Relaxed structures: Pm-3m Ba3SnO(110) on Fm-3m TaN(100)

2 cells of Ba3SnO(110) on 9 of TaN(100), with [1-1-1] along [011]; the film is strained by +4.8% and −1.2% in the plane and −0.9% along its normal. The learned potential PET-MAD placed the film on the substrate, for up to three pairs of terminations. DFT then relaxed up to 6 Å on each side of the interface, with the rest of the substrate held and the rest of the film rigid, and the same atoms of each slab alone.

The interface (18 Ba, 54 N, 6 O, 6 Sn and 54 Ta atoms), relaxed in r2SCAN+rVV10:
138
Lattice="-9.3095 0 0 -3.1032 -9.3095 0 0 0 38.4" pbc="T T F"
N -9.587 -6.307 6.93
N -6.484 -6.307 6.93
N -3.381 -6.307 6.93
N -9.587 -3.204 6.93
N -6.484 -3.204 6.93
N -3.381 -3.204 6.93
N -6.484 -0.101 6.93
N -3.381 -0.101 6.93
N -0.277 -0.101 6.93
Ta -11.14 -7.862 7.292
Ta -8.037 -7.862 7.292
Ta -4.934 -7.862 7.292
Ta -8.037 -4.759 7.292
Ta -4.934 -4.759 7.292
Ta -1.831 -4.759 7.292
Ta -8.037 -1.655 7.292
Ta -4.934 -1.655 7.292
Ta -1.831 -1.655 7.292
Ta -9.547 -6.285 9.217
Ta -6.444 -6.285 9.217
Ta -3.341 -6.285 9.217
Ta -9.547 -3.182 9.217
Ta -6.444 -3.182 9.217
Ta -3.341 -3.182 9.217
Ta -6.444 -0.079 9.217
Ta -3.341 -0.079 9.217
Ta -0.238 -0.079 9.217
N -11.098 -7.833 9.468
N -7.995 -7.833 9.468
N -4.892 -7.833 9.468
N -7.995 -4.73 9.468
N -4.892 -4.73 9.468
N -1.789 -4.73 9.468
N -7.995 -1.627 9.468
N -4.892 -1.627 9.468
N -1.789 -1.627 9.468
N -9.61 -6.299 11.472
N -6.507 -6.299 11.472
N -3.404 -6.299 11.472
N -9.61 -3.196 11.472
N -6.507 -3.196 11.472
N -3.404 -3.196 11.472
N -6.507 -0.093 11.472
N -3.404 -0.093 11.472
N -0.301 -0.093 11.472
Ta -11.154 -7.848 11.683
Ta -8.05 -7.848 11.683
Ta -4.947 -7.848 11.683
Ta -8.05 -4.745 11.683
Ta -4.947 -4.745 11.683
Ta -1.844 -4.745 11.683
Ta -8.05 -1.641 11.683
Ta -4.947 -1.641 11.683
Ta -1.844 -1.641 11.683
Ta -6.201 -9.213 13.65
Ta -3.08 -9.213 13.649
Ta -3.127 -6.096 13.643
Ta -9.321 -3 13.645
Ta -6.18 -3.004 13.642
Ta -9.333 -9.179 13.655
Ta -9.294 -6.121 13.654
Ta -6.195 -6.106 13.655
Ta -3.108 -2.989 13.657
N -7.75 -7.669 13.943
N -4.65 -7.676 13.932
N -10.88 -7.634 13.941
N -7.753 -4.559 13.91
N -1.561 -4.567 13.921
N -7.746 -1.464 13.895
N -4.672 -1.435 13.933
N -1.547 -1.442 13.92
N -4.657 -4.546 13.952
N -9.454 -9.284 15.927
N -6.272 -9.275 15.937
N -3.096 -9.285 15.92
N -3.218 -6.172 15.917
N -9.36 -6.149 15.933
N -9.435 -3.07 15.885
N -6.254 -3.038 15.918
N -3.179 -2.997 15.927
N -6.268 -6.188 15.953
Ta -7.849 -7.762 16.139
Ta -4.695 -7.756 16.145
Ta -10.948 -7.689 16.147
Ta -1.653 -4.635 16.108
Ta -7.838 -4.548 16.105
Ta -7.845 -1.588 16.112
Ta -1.593 -1.455 16.123
Ta -4.723 -4.596 16.152
Ta -4.762 -1.463 16.153
Ta -6.306 -6.083 18.045
Ta -9.418 -3.089 18.008
Ta -3.072 -3.078 18.043
Ta -6.245 -9.228 18.103
Ta -3.284 -9.176 18.107
Ta -9.284 -9.121 18.058
Ta -9.244 -6.089 18.078
Ta -3.035 -6.084 18.055
Ta -6.12 -3.144 18.081
N -7.798 -1.47 18.23
N -4.727 -7.595 18.422
N -7.791 -4.51 18.432
N -1.597 -1.489 18.421
N -10.885 -7.681 18.481
N -7.757 -7.655 18.5
N -4.633 -4.637 18.54
N -1.543 -4.614 18.504
N -4.681 -1.499 18.464
Ba -8.063 -1.864 20.922
Ba -4.781 -6.324 21.026
Ba -4.354 -1.883 21.414
Ba -10.437 -7.304 21.736
O -6.203 -0.493 22.28
O -2.825 -5.532 22.443
Sn -1.345 -0.209 22.481
Sn -7.533 -4.956 22.598
Ba -1.455 -3.863 23.96
Ba -7.588 -8.397 24.213
Ba -7.395 -1.582 24.312
Ba -4.25 -6.192 24.377
Sn -10.694 -7.406 26.184
O -6.038 -7.403 26.184
Ba -7.59 -5.076 26.184
Sn -4.487 -2.751 26.184
O -9.141 -2.749 26.184
Ba -1.384 -0.421 26.184
Ba -4.304 -6.067 27.833
Ba -7.407 -1.412 27.833
Ba -7.412 -8.387 28.325
Ba -10.515 -3.732 28.325
Sn -7.475 -4.944 29.831
Sn -1.269 -0.289 29.831
Ba -10.617 -7.258 30.011
O -3.134 -5.442 30.005
Ba -4.41 -2.603 30.011
O -6.237 -0.787 30.005
Ba -4.841 -6.476 31.475
Ba -7.944 -1.822 31.475

The strained slab of Pm-3m Ba3SnO(110) alone (18 Ba, 6 O and 6 Sn atoms), relaxed in r2SCAN+rVV10:
30
Lattice="-9.3095 0 0 -3.1032 -9.3095 0 0 0 24" pbc="T T F"
Ba -5.238 -6.857 6.664
Ba -8.324 -2.2 6.666
Ba -10.913 -7.512 8.127
O -3.484 -5.814 8.099
Ba -4.688 -2.885 8.121
O -6.564 -1.178 8.105
Sn -7.805 -5.253 8.407
Sn -1.588 -0.595 8.407
Ba -7.787 -8.726 10.06
Ba -1.576 -4.06 10.075
Ba -4.669 -6.413 10.236
Ba -7.759 -1.761 10.234
Sn -10.998 -7.688 12.036
O -6.342 -7.685 12.037
Ba -7.894 -5.358 12.036
O -9.445 -3.031 12.037
Sn -4.791 -3.033 12.036
Ba -1.688 -0.703 12.036
Ba -4.608 -6.349 13.685
Ba -7.711 -1.694 13.685
Ba -7.716 -8.669 14.177
Ba -1.51 -4.014 14.177
Sn -7.779 -5.226 15.684
Sn -1.573 -0.571 15.684
Ba -10.921 -7.54 15.863
O -3.438 -5.724 15.857
Ba -4.714 -2.885 15.863
O -6.541 -1.069 15.857
Ba -5.145 -6.759 17.328
Ba -8.248 -2.104 17.328
